Computed properties of Ti3WRh2 (Cmmm)

This crystal was derived from Ti3WIr2 (Cmmm; itself a constructed crystal) by replacing Ir by Rh.

Method
Our DFT code relaxed the cell in r2SCAN, with our DFT code's soft PAW datasets, plane waves to 500 eV, Gaussian smearing of 0.1 eV. That geometry also served for RPA@r2SCAN (VASP). A copy was also relaxed with the hybrid HSE06 (our DFT code) and PBEsol (our DFT code).

Computing times, on virtual CPUs of a shared AMD EPYC server
Method | k-points | One run
r2SCAN (our DFT code) | 9×9×13 | 76 s on 1 CPU
PBEsol (our DFT code) | 9×9×13 | 44 s on 1 CPU
TASK (VASP) | 9×9×13 | not given
r2SCAN+rVV10 (our DFT code) | 9×9×13 | 47 s on 1 CPU
HSE06 (our DFT code) | 7×7×11 | 59 s on 6 CPUs
RPA@r2SCAN (VASP) | n/a | not given
One run is the wall time to compute the 6-atom cell from scratch, at fixed geometry with those k-points, plus any analysis of its bands, orbitals and charges, which differs between methods. The RPA's time for a cell covers about twenty starts of its program, on the primitive cell and several k-meshes, which count as one run.

The RPA's numerical error is about 5 meV per atom in a crystal with a clear gap and 15 in one without, or at times three times that, so it doesn't resolve smaller differences. HSE06 tends to make a metal's bands too wide and its moments too large, so a GGA is often nearer to measurement. The density of states is a broadened average over interpolated bands, and can be 20% or more from the value at the Fermi level itself.

Properties
Property | Method and value
Formation energy (eV/atom) | r2SCAN gives −0.622, HSE06 gives −0.710, PBEsol gives −0.588, RPA@r2SCAN gives −0.563
Volume per atom (Å³) | r2SCAN gives 15.00, HSE06 gives 14.88, PBEsol gives 14.70
Bulk modulus (GPa) | PBEsol gives 212
Density of states at E_F (states/eV per atom) | r2SCAN gives 0.43, HSE06 gives 0.26, PBEsol gives 0.49
Shear modulus (GPa) | PBEsol gives 87
Debye temperature from elasticity (K) | PBEsol gives 400

It has no band gap in r2SCAN, and the states at the Fermi level are mainly Ti d and Rh d. It has none in HSE06 either.

Stability
At 0 K, r2SCAN finds no imaginary vibration at the zone centre.

Structure
The crystal is orthorhombic (Cmmm). Its primitive cell in POSCAR format:
Ti3WRh2
1.0
2.1947 -6.5617 0
2.1947 6.5617 0
0 0 3.1248
Ti W Rh
3 1 2
Direct
0 0 0
0.6645 0.3355 0
0.3355 0.6645 0
0.5 0.5 0.5
0.8308 0.1692 0.5
0.1692 0.8308 0.5